Relaxed structures from a DFT study of Co on C's site in C (Fd-3m)

They can include metastable forms and reference structures, such as a clean host or a free molecule. Learned potentials proposed many of the starting structures, and made any amorphous part.

A periodic cell (C255Co, charge -1, net moment 2 μB), relaxed in HSE06:
256
Lattice="-7.0907 7.0907 7.0907 7.0907 -7.0907 7.0907 7.0907 7.0907 -7.0907" pbc="T T T"
C 7.084 5.324 -5.32
C 6.201 4.434 -4.432
C 4.433 6.207 -4.432
C 3.548 3.547 -3.544
C 7.087 3.547 -3.546
C 5.317 5.321 -3.545
C 3.552 7.098 -3.544
C 2.665 2.661 -2.658
C 9.736 2.662 -2.662
C 4.433 4.434 -2.658
C 7.97 4.436 -2.66
C 2.671 6.217 -2.659
C 6.202 6.207 -2.658
C 4.434 7.98 -2.658
C 2.661 9.748 -2.658
C 3.548 1.774 -1.773
C 7.087 1.772 -1.773
C 5.318 3.543 -1.775
C 8.857 3.545 -1.774
C 1.786 3.555 -1.77
C 3.55 5.324 -1.77
C 7.088 5.318 -1.774
C 1.778 7.096 -1.77
C 5.318 7.093 -1.77
C 3.547 8.864 -1.77
C 2.663 0.888 -0.885
C 6.202 0.887 -0.887
C 9.724 0.885 -0.869
C 0.911 2.661 -0.869
C 4.433 2.659 -0.887
C 7.972 2.658 -0.885
C 2.666 4.436 -0.883
C 6.203 4.426 -0.891
C 0.89 6.212 -0.883
C 4.434 6.206 -0.883
C 2.66 7.98 -0.883
C 3.545 0.004 -0.002
C 7.086 0 0.002
C 10.631 -0.005 0.004
C 1.784 1.776 0.009
C 5.317 1.773 0
C 8.851 1.769 0.009
C 3.549 3.545 0.002
C 7.09 3.542 -0.002
C 0.004 3.55 0.004
C 1.775 5.321 0.003
C 5.321 5.306 -0.009
C -0.001 7.095 0.002
C 3.549 7.095 0.008
C 1.76 8.867 -0.009
C 2.654 -0.879 0.884
C 6.202 -0.882 0.886
C 9.747 -0.888 0.889
C 13.291 -0.885 0.884
C 0.885 0.89 0.884
C 4.431 0.888 0.887
C 7.97 0.887 0.892
C 11.521 0.886 0.882
C 2.665 2.658 0.892
C 6.203 2.658 0.887
C 9.75 2.656 0.884
C 0.888 4.434 0.889
C 4.432 4.427 0.886
C 7.981 4.424 0.884
C -0.888 6.211 0.892
C 2.66 6.206 0.891
C 6.205 6.18 0.869
C 0.881 7.978 0.886
C 4.436 7.982 0.899
C 2.634 9.751 0.869
C 0.878 11.527 0.884
C 3.536 -1.759 1.77
C 7.09 -1.767 1.775
C 10.638 -1.773 1.774
C 1.767 0.006 1.771
C 5.317 0.003 1.773
C 8.862 0.002 1.774
C 12.407 0.002 1.77
C -0.003 1.774 1.77
C 3.547 1.774 1.776
C 7.088 1.772 1.776
C 10.637 1.772 1.77
C 1.772 3.543 1.774
C 5.318 3.542 1.773
C 8.868 3.54 1.771
C -0.003 5.318 1.774
C 3.545 5.313 1.775
C 7.099 5.304 1.77
C -1.772 7.093 1.776
C 1.766 7.091 1.775
C 5.337 7.061 1.764
C -0.004 8.864 1.773
C 3.515 8.883 1.764
C -1.774 10.634 1.776
C 1.758 10.645 1.77
C 9.756 -2.654 2.66
C 2.621 -2.622 2.662
C 6.207 -2.646 2.662
C 0.873 -0.874 2.659
C 4.429 -0.88 2.658
C 7.981 -0.88 2.66
C -0.89 0.889 2.658
C 2.656 0.889 2.659
C 6.203 0.888 2.661
C 9.752 0.888 2.659
C -2.657 2.656 2.658
C 0.883 2.657 2.659
C 4.432 2.657 2.661
C 7.979 2.657 2.659
C -0.889 4.429 2.659
C 2.654 4.425 2.66
C 6.206 4.426 2.658
C -2.657 6.202 2.659
C 0.879 6.2 2.66
C 4.428 6.192 2.662
C -0.889 7.978 2.661
C 2.646 7.974 2.662
C -2.658 9.749 2.661
C 0.88 9.752 2.658
C 3.498 -3.499 3.533
C 1.751 -1.751 3.543
C 5.317 -1.765 3.546
C 8.884 -1.751 3.548
C -0.007 0.007 3.545
C 3.543 0.004 3.545
C 7.092 0.004 3.546
C -1.773 1.773 3.546
C 1.77 1.773 3.546
C 5.317 1.773 3.546
C 8.865 1.773 3.546
C -3.539 3.539 3.545
C -0.007 3.539 3.547
C 3.543 3.542 3.546
C 7.092 3.542 3.545
C -1.773 5.316 3.546
C 1.751 5.297 3.548
C 5.317 5.31 3.546
C -3.542 7.089 3.545
C -0.004 7.089 3.546
C -1.773 8.863 3.546
C 1.764 8.863 3.546
C 7.136 -3.499 3.558
C 3.498 7.044 3.558
C 4.428 -2.646 4.429
C 8.014 -2.622 4.429
C 2.654 -0.88 4.431
C 6.206 -0.88 4.433
C 0.883 0.888 4.433
C 4.432 0.888 4.431
C 7.979 0.889 4.432
C -0.89 2.656 4.433
C 2.656 2.657 4.432
C 6.203 2.657 4.431
C -2.658 4.429 4.433
C 0.873 4.419 4.432
C 4.429 4.426 4.433
C 7.981 4.425 4.431
C -4.426 6.2 4.431
C -0.889 6.202 4.432
C 2.621 6.167 4.429
C 6.207 6.192 4.429
C -2.658 7.978 4.431
C 0.88 7.975 4.433
C -0.889 9.749 4.431
C 6.346 -4.29 4.518
C 4.289 7.835 4.518
C 7.12 -5.299 5.327
C 5.337 -3.516 5.327
C 3.545 -1.767 5.317
C 7.099 -1.759 5.321
C 1.772 0.002 5.317
C 5.318 0.003 5.318
C -0.003 1.772 5.321
C 3.547 1.772 5.315
C 7.088 1.774 5.315
C -1.774 3.543 5.321
C 1.767 3.54 5.32
C 5.317 3.542 5.318
C 8.862 3.543 5.317
C -3.544 5.318 5.317
C -0.006 5.313 5.32
C 3.536 5.304 5.321
C 7.09 5.312 5.317
C -5.313 7.091 5.317
C -1.774 7.093 5.315
C 1.758 7.082 5.321
C 5.298 7.061 5.327
C 3.515 8.844 5.327
C 4.436 -4.437 6.192
C 2.66 -2.66 6.2
C 6.205 -2.634 6.222
C 0.888 -0.888 6.202
C 4.432 -0.882 6.205
C -0.886 0.886 6.209
C 2.665 0.887 6.199
C 6.203 0.888 6.204
C -2.66 2.66 6.209
C 0.885 2.656 6.207
C 4.431 2.658 6.204
C 7.97 2.658 6.199
C -4.434 4.434 6.202
C -0.89 4.431 6.207
C 2.654 4.424 6.207
C 6.202 4.427 6.205
C -2.659 6.211 6.199
C 0.878 6.2 6.207
C 4.43 6.18 6.222
C 5.317 -5.318 7.082
C 3.549 -3.549 7.083
C 1.775 -1.776 7.088
C 5.321 -1.76 7.1
C 0.004 -0.005 7.087
C 3.549 0 7.089
C -1.773 1.773 7.1
C 1.784 1.769 7.082
C 5.317 1.773 7.091
C -0.004 3.542 7.099
C 3.545 3.542 7.093
C 7.086 3.545 7.089
C -3.551 3.55 7.087
C -5.322 5.321 7.088
C -1.777 5.33 7.082
C 1.769 5.315 7.093
C 5.314 5.306 7.1
C 6.204 -4.431 7.973
C 4.434 -2.66 7.974
C 2.666 -0.891 7.974
C 0.911 0.885 7.96
C 4.433 0.887 7.978
C -0.892 2.654 7.99
C 2.663 2.658 7.976
C 6.202 2.659 7.978
C 0.884 4.431 7.981
C 4.432 4.426 7.983
C -2.661 4.457 7.96
C 5.318 -3.547 8.861
C 3.55 -1.778 8.862
C 1.786 -0.009 8.861
C 0.029 1.753 8.855
C 3.548 1.772 8.864
C 1.778 3.545 8.865
C -1.793 3.575 8.854
C 2.671 -2.672 9.75
C -0.745 0.744 9.664
C 2.665 0.884 9.749
C -2.802 2.801 9.664
C 0.923 -0.924 9.753
C 0.898 2.662 9.753
C 1.794 -1.794 10.634
C 0.046 -0.046 10.624
Co -1.773 1.773 10.636
C 1.78 1.773 10.636
C 0.898 0.883 11.52
C 0.884 -0.885 13.291
C -0.892 0.891 13.282
C -0.004 0.004 14.173

A periodic cell (C255Co, charge +1), relaxed in DD-r2SCAN (17.3% exact exchange):
256
Lattice="-7.0913 7.0913 7.0913 7.0913 -7.0913 7.0913 7.0913 7.0913 -7.0913" pbc="T T T"
C 6.202 6.204 -6.201
C 7.087 5.32 -5.317
C 5.317 7.091 -5.316
C 6.202 4.432 -4.431
C 4.431 6.205 -4.43
C 3.547 3.546 -3.545
C 7.088 3.546 -3.546
C 5.317 5.318 -3.545
C 3.547 7.093 -3.545
C 2.663 2.661 -2.657
C 9.739 2.658 -2.66
C 4.432 4.432 -2.659
C 7.974 4.433 -2.661
C 2.663 6.21 -2.658
C 6.204 6.205 -2.66
C 4.432 7.979 -2.66
C 3.547 1.773 -1.772
C 7.088 1.772 -1.772
C 5.318 3.543 -1.775
C 8.859 3.546 -1.772
C 1.781 3.55 -1.768
C 3.547 5.32 -1.773
C 7.09 5.317 -1.775
C 1.773 7.094 -1.773
C 5.318 7.091 -1.775
C 3.544 8.865 -1.775
C 10.612 1.77 -1.749
C 2.661 0.888 -0.885
C 6.202 0.887 -0.886
C 9.728 0.88 -0.864
C 0.907 2.665 -0.864
C 4.432 2.659 -0.886
C 7.974 2.657 -0.885
C 2.664 4.435 -0.883
C 6.204 4.427 -0.891
C 0.889 6.211 -0.883
C 4.433 6.204 -0.889
C 2.657 7.979 -0.889
C -0.001 -0.001 0.004
C 3.545 0.003 -0.001
C 7.087 0 0.002
C 10.631 -0.005 0.01
C 1.781 1.773 0.01
C 5.317 1.773 0
C 8.853 1.772 0.01
C 3.547 3.545 0.002
C 7.09 3.543 -0.001
C 0.004 3.55 0.01
C 1.774 5.32 0.002
C 5.318 5.309 -0.009
C -0.002 7.094 0.002
C 3.544 7.091 -0.003
C 1.762 8.865 -0.009
C 2.655 -0.881 0.884
C 6.202 -0.883 0.886
C 9.746 -0.89 0.893
C 0.886 0.888 0.89
C 4.431 0.888 0.887
C 7.971 0.886 0.892
C 11.521 0.885 0.892
C -0.886 2.661 0.892
C 2.663 2.66 0.892
C 6.204 2.658 0.887
C 9.748 2.657 0.89
C 0.889 4.435 0.893
C 4.433 4.429 0.886
C 7.98 4.426 0.884
C -0.887 6.21 0.892
C 2.659 6.206 0.888
C 6.21 6.183 0.865
C 0.882 7.979 0.886
C 4.432 7.978 0.876
C 2.636 9.756 0.865
C 0.879 11.526 0.884
C 5.32 7.068 1.75
C 3.521 8.867 1.75
C 3.54 -1.763 1.769
C 7.091 -1.769 1.773
C 10.636 -1.774 1.776
C 1.77 0.003 1.774
C 5.317 0.002 1.773
C 8.861 0 1.776
C -0.001 1.773 1.775
C 3.547 1.773 1.776
C 7.088 1.772 1.776
C 10.635 1.772 1.775
C -1.773 3.546 1.775
C 1.773 3.545 1.776
C 5.318 3.543 1.773
C 8.864 3.543 1.774
C -0.002 5.32 1.776
C 3.544 5.315 1.773
C 7.095 5.309 1.769
C -1.774 7.093 1.776
C 1.768 7.091 1.773
C -0.003 8.865 1.773
C -1.774 10.635 1.776
C 1.762 10.641 1.769
C 9.752 -2.658 2.661
C 2.636 -2.638 2.654
C 6.203 -2.649 2.661
C 0.88 -0.881 2.659
C 4.429 -0.882 2.658
C 7.978 -0.883 2.661
C -0.888 0.887 2.661
C 2.658 0.888 2.66
C 6.203 0.887 2.661
C 9.749 0.887 2.661
C -2.659 2.658 2.661
C 0.885 2.659 2.661
C 4.432 2.658 2.661
C 7.977 2.658 2.66
C -0.888 4.432 2.661
C 2.657 4.429 2.661
C 6.205 4.427 2.658
C -2.659 6.205 2.66
C 0.882 6.204 2.661
C 4.432 6.194 2.661
C -0.888 7.979 2.661
C 2.648 7.978 2.661
C -2.659 9.75 2.661
C 0.881 9.752 2.658
C 3.521 -3.522 3.543
C 7.114 -3.522 3.549
C 1.762 -1.763 3.545
C 5.317 -1.767 3.546
C 8.873 -1.763 3.547
C -0.003 0.002 3.546
C 3.544 0.002 3.546
C 7.09 0.002 3.547
C -1.774 1.773 3.546
C 1.772 1.773 3.546
C 5.317 1.773 3.546
C 8.863 1.773 3.546
C -3.545 3.543 3.546
C -0.003 3.543 3.546
C 3.544 3.543 3.547
C 7.09 3.543 3.546
C -1.774 5.318 3.546
C 1.762 5.309 3.547
C 5.317 5.312 3.546
C -3.545 7.091 3.546
C -0.003 7.091 3.547
C 3.521 7.067 3.549
C -1.774 8.864 3.546
C 1.765 8.864 3.546
C 4.432 -2.649 4.432
C 7.998 -2.638 4.439
C 2.657 -0.883 4.431
C 6.205 -0.882 4.434
C 0.885 0.887 4.431
C 4.432 0.887 4.432
C 7.977 0.888 4.432
C -0.888 2.658 4.432
C 2.658 2.658 4.432
C 6.203 2.658 4.432
C 9.749 2.659 4.431
C -2.66 4.432 4.431
C 0.88 4.427 4.433
C 4.429 4.427 4.434
C 7.978 4.429 4.431
C -4.43 6.204 4.431
C -0.889 6.205 4.432
C 2.636 6.183 4.439
C 6.203 6.194 4.432
C -2.659 7.979 4.432
C 0.881 7.976 4.434
C -0.888 9.75 4.432
C 6.315 -4.321 4.544
C 4.32 7.867 4.544
C 7.114 -5.316 5.343
C 5.32 -3.522 5.343
C 3.544 -1.769 5.319
C 7.095 -1.763 5.324
C 1.773 0 5.316
C 5.318 0.002 5.319
C -0.001 1.772 5.317
C 3.547 1.772 5.317
C 7.088 1.773 5.317
C -1.774 3.546 5.317
C 1.77 3.543 5.318
C 5.317 3.543 5.319
C 8.861 3.545 5.316
C -3.546 5.32 5.316
C -0.004 5.317 5.318
C 3.54 5.309 5.324
C 7.091 5.315 5.319
C -5.316 7.091 5.319
C -1.774 7.093 5.317
C 1.762 7.087 5.324
C 5.314 7.067 5.343
C 6.203 -6.204 6.216
C 4.432 -4.433 6.216
C 2.659 -2.661 6.204
C 6.21 -2.638 6.227
C 0.889 -0.89 6.199
C 4.433 -0.883 6.206
C -0.886 0.885 6.201
C 2.663 0.886 6.2
C 6.203 0.888 6.205
C -2.662 2.661 6.201
C 0.886 2.657 6.202
C 4.431 2.658 6.205
C 7.971 2.66 6.2
C -4.436 4.435 6.199
C -0.889 4.433 6.202
C 2.655 4.426 6.209
C 6.202 4.429 6.206
C -2.661 6.21 6.2
C 0.879 6.202 6.209
C 4.425 6.183 6.227
C 5.317 -5.319 7.098
C 3.544 -3.545 7.095
C 1.774 -1.775 7.09
C 5.318 -1.763 7.101
C 0.004 -0.005 7.082
C 3.547 0 7.09
C -1.774 1.773 7.086
C 1.781 1.772 7.082
C 5.317 1.773 7.092
C -0.001 3.546 7.088
C 3.545 3.543 7.093
C 7.087 3.545 7.09
C -3.551 3.55 7.082
C -5.322 5.32 7.09
C -1.775 5.328 7.082
C 1.77 5.316 7.094
C 5.317 5.309 7.101
C 4.433 -2.658 7.981
C 2.664 -0.89 7.975
C 0.907 0.88 7.956
C 4.432 0.887 7.978
C -0.888 2.658 7.968
C 2.661 2.657 7.977
C 6.202 2.659 7.978
C 0.884 4.431 7.979
C 4.43 4.427 7.984
C -2.666 4.454 7.956
C 0.023 1.77 8.841
C -1.777 3.569 8.841
C 3.547 -1.774 8.865
C 1.781 -0.005 8.86
C 3.547 1.772 8.864
C 1.775 3.546 8.864
C -0.776 0.775 9.64
C -2.771 2.77 9.64
C 0.907 -0.908 9.745
C 2.663 0.885 9.749
C 2.663 -2.665 9.75
C 0.896 2.658 9.752
C 1.781 -1.783 10.637
C 0.023 -0.024 10.635
Co -1.774 1.773 10.637
C 1.778 1.773 10.637
C 0.896 0.887 11.523
C 0.884 -0.885 13.295

A periodic cell (C255Co, net moment 1 μB), relaxed in DD-r2SCAN (17.3% exact exchange):
256
Lattice="-7.0913 7.0913 7.0913 7.0913 -7.0913 7.0913 7.0913 7.0913 -7.0913" pbc="T T T"
C 7.091 7.089 -7.085
C 6.203 6.2 -6.197
C 7.089 5.319 -5.316
C 5.317 7.089 -5.314
C 6.205 4.43 -4.429
C 4.432 6.203 -4.429
C 3.545 3.545 -3.544
C 7.092 3.545 -3.545
C 5.318 5.317 -3.544
C 3.547 7.093 -3.544
C 2.659 2.66 -2.658
C 4.432 4.431 -2.659
C 7.978 4.432 -2.661
C 2.663 6.209 -2.659
C 6.205 6.204 -2.66
C 4.432 7.978 -2.66
C 3.545 1.774 -1.774
C 7.092 1.773 -1.773
C 1.777 3.549 -1.77
C 5.319 3.544 -1.775
C 8.869 3.543 -1.775
C 3.547 5.319 -1.773
C 7.092 5.316 -1.775
C 1.774 7.093 -1.773
C 5.319 7.091 -1.774
C 3.545 8.865 -1.776
C 10.62 1.753 -1.738
C 2.659 0.889 -0.887
C 6.205 0.889 -0.888
C 9.728 0.88 -0.859
C 13.294 0.879 -0.872
C 0.901 2.66 -0.869
C 4.432 2.66 -0.887
C 7.978 2.657 -0.886
C 11.524 2.655 -0.876
C 2.662 4.434 -0.884
C 6.205 4.428 -0.891
C 0.888 6.209 -0.884
C 4.433 6.204 -0.889
C 2.658 7.979 -0.89
C 3.545 0.006 -0.005
C 7.089 0.003 0.001
C 10.632 -0.011 0.017
C 1.779 1.774 0.008
C 5.318 1.774 -0.001
C 8.854 1.77 0.013
C 12.41 1.77 0.007
C 0.002 3.548 0.007
C 3.547 3.545 0.001
C 7.092 3.544 -0.002
C 1.774 5.32 0.002
C 5.319 5.31 -0.008
C 0.001 7.093 0.002
C 3.546 7.093 -0.003
C 1.762 8.867 -0.013
C 2.655 -0.877 0.882
C 6.203 -0.879 0.881
C 9.747 -0.891 0.896
C 0.887 0.887 0.89
C 4.432 0.89 0.885
C 7.971 0.887 0.893
C 11.521 0.883 0.894
C -0.886 2.659 0.891
C 2.663 2.659 0.891
C 6.205 2.659 0.886
C 9.749 2.657 0.89
C 0.888 4.434 0.891
C 4.433 4.429 0.886
C 7.98 4.428 0.884
C -0.886 6.209 0.891
C 2.662 6.207 0.888
C 6.206 6.189 0.87
C 0.887 7.98 0.886
C 4.433 7.982 0.876
C -0.887 9.748 0.889
C 2.637 9.757 0.859
C 0.881 11.526 0.884
C 3.529 8.884 1.739
C 3.541 -1.756 1.762
C 7.091 -1.766 1.771
C 10.636 -1.778 1.779
C 1.77 0.004 1.773
C 5.317 0.004 1.771
C 8.862 0 1.777
C -0.001 1.773 1.775
C 3.547 1.774 1.774
C 7.088 1.773 1.776
C 10.636 1.772 1.776
C -1.773 3.546 1.775
C 1.774 3.545 1.775
C 5.319 3.544 1.773
C 8.865 3.544 1.774
C 0.001 5.321 1.775
C 3.546 5.315 1.774
C 7.094 5.311 1.77
C -1.772 7.093 1.775
C 1.777 7.094 1.775
C 5.323 7.074 1.756
C 0.001 8.864 1.774
C -1.774 10.63 1.78
C 1.765 10.643 1.767
C 9.751 -2.66 2.662
C 2.637 -2.632 2.653
C 6.203 -2.645 2.652
C 0.88 -0.88 2.66
C 4.43 -0.879 2.656
C 7.978 -0.883 2.661
C -0.888 0.887 2.661
C 2.659 0.888 2.659
C 6.203 0.888 2.66
C 9.75 0.886 2.661
C -2.659 2.659 2.66
C 0.886 2.659 2.66
C 4.432 2.658 2.66
C 7.977 2.658 2.66
C -0.887 4.433 2.66
C 2.658 4.428 2.661
C 6.205 4.428 2.659
C -2.659 6.206 2.659
C 0.887 6.205 2.661
C 4.433 6.195 2.664
C 7.992 6.188 2.659
C -0.886 7.979 2.66
C 2.664 7.983 2.665
C -2.659 9.747 2.663
C 0.886 9.752 2.658
C 3.529 -3.511 3.526
C 7.105 -3.527 3.548
C 1.762 -1.76 3.543
C 5.319 -1.766 3.543
C 8.871 -1.765 3.547
C -0.003 0.003 3.546
C 3.545 0.003 3.545
C 7.091 0.002 3.546
C -1.774 1.773 3.546
C 1.772 1.773 3.546
C 5.317 1.773 3.546
C 8.863 1.773 3.546
C -3.544 3.544 3.545
C -0.003 3.543 3.546
C 3.545 3.543 3.547
C 7.091 3.543 3.546
C -1.773 5.32 3.544
C 1.762 5.306 3.549
C 5.319 5.311 3.549
C 8.871 5.31 3.544
C 0.001 7.092 3.546
C 7.105 7.072 3.543
C -1.773 8.864 3.546
C 1.776 8.864 3.546
Co 5.214 8.864 3.546
C 3.529 7.057 3.565
C 4.433 -2.649 4.428
C 7.992 -2.642 4.433
C 2.658 -0.883 4.43
C 6.205 -0.882 4.433
C 0.886 0.887 4.431
C 4.432 0.887 4.432
C 7.977 0.887 4.432
C -0.888 2.659 4.431
C 2.659 2.657 4.432
C 6.203 2.657 4.432
C 9.75 2.659 4.43
C -2.66 4.434 4.429
C 0.88 4.425 4.432
C 4.43 4.425 4.436
C 7.978 4.428 4.431
C -0.887 6.207 4.43
C 2.637 6.178 4.439
C 6.203 6.191 4.44
C -2.659 7.981 4.429
C 0.886 7.976 4.434
C -0.886 9.75 4.431
C 2.664 9.745 4.427
C 6.292 -4.35 4.514
C 4.337 7.815 4.595
C 7.105 -5.316 5.338
C 5.323 -3.528 5.336
C 3.546 -1.77 5.317
C 7.094 -1.766 5.321
C 1.774 0.001 5.317
C 5.319 0.002 5.319
C -0.001 1.773 5.316
C 3.547 1.772 5.317
C 7.088 1.773 5.316
C -1.774 3.548 5.314
C 1.77 3.541 5.319
C 5.317 3.541 5.321
C 8.862 3.546 5.314
C -3.547 5.323 5.312
C -0.002 5.318 5.316
C 3.541 5.302 5.33
C 7.091 5.312 5.321
C -5.319 7.092 5.318
C -1.774 7.098 5.312
C 1.765 7.085 5.325
C 5.309 7.037 5.373
C 2.662 -2.661 6.203
C 6.206 -2.643 6.221
C 0.888 -0.889 6.201
C 4.433 -0.884 6.206
C -0.886 0.886 6.201
C 2.663 0.886 6.201
C 6.205 0.887 6.206
C -2.661 2.663 6.198
C 0.887 2.658 6.201
C 4.432 2.656 6.207
C 7.971 2.659 6.198
C -4.436 4.437 6.196
C -0.888 4.437 6.198
C 2.655 4.423 6.21
C 6.203 4.425 6.21
C -2.659 6.218 6.192
C 0.881 6.202 6.208
C 4.432 6.163 6.247
C 7.975 6.205 6.205
C 3.546 -3.547 7.095
C 1.774 -1.775 7.089
C 5.319 -1.765 7.099
C 0.002 -0.003 7.084
C 3.547 0 7.091
C -1.772 1.776 7.084
C 1.779 1.771 7.083
C 5.318 1.771 7.093
C 0 3.548 7.085
C 3.545 3.539 7.096
C 7.089 3.543 7.091
C -3.55 3.557 7.075
C -5.321 5.321 7.088
C -1.775 5.342 7.068
C 1.77 5.315 7.095
C 5.316 5.295 7.115
C -2.659 4.474 7.936
C 4.433 -2.658 7.98
C 2.662 -0.888 7.976
C 0.9 0.886 7.961
C 4.432 0.886 7.979
C -0.889 2.667 7.964
C 2.659 2.656 7.978
C 0.884 4.432 7.978
C 4.432 4.419 7.991
C 0.014 1.77 8.846
C -1.783 3.6 8.81
C 3.547 -1.774 8.865
C 1.777 -0.003 8.861
C 3.545 1.771 8.865
C 1.772 3.545 8.865
C -2.754 2.822 9.588
C -0.799 0.804 9.669
C 2.659 0.886 9.75
C 2.663 -2.663 9.75
C 0.888 2.659 9.751
C 3.545 0.001 10.636
C 1.772 1.773 10.637
C 2.659 -0.886 11.521
C 0.888 0.886 11.524
